Relaxed surfaces of TaNTiAu (P-3m1)

Miller indices refer to the conventional cell with roughly a = 3.0 Å, c = 13.7 Å. A slab's termination, or an adsorbate's site, needn't be the most stable one. Unless it was free, the lattice is the bulk crystal's, which may come from another functional.

A (0001) slab (2 Au, 2 N, 2 Ta and 2 Ti atoms), relaxed in PBEsol:
8
Lattice="3.0315 0 0 -1.5158 2.6254 0 0 0 26.3066" pbc="T T F"
Au 1.516 0.875 7.48
Ti 0 1.75 9.584
N 0 0 10.679
Ta 1.516 0.875 11.932
Ta 0 1.75 14.374
N 0 0 15.628
Ti 1.516 0.875 16.722
Au 0 1.75 18.827
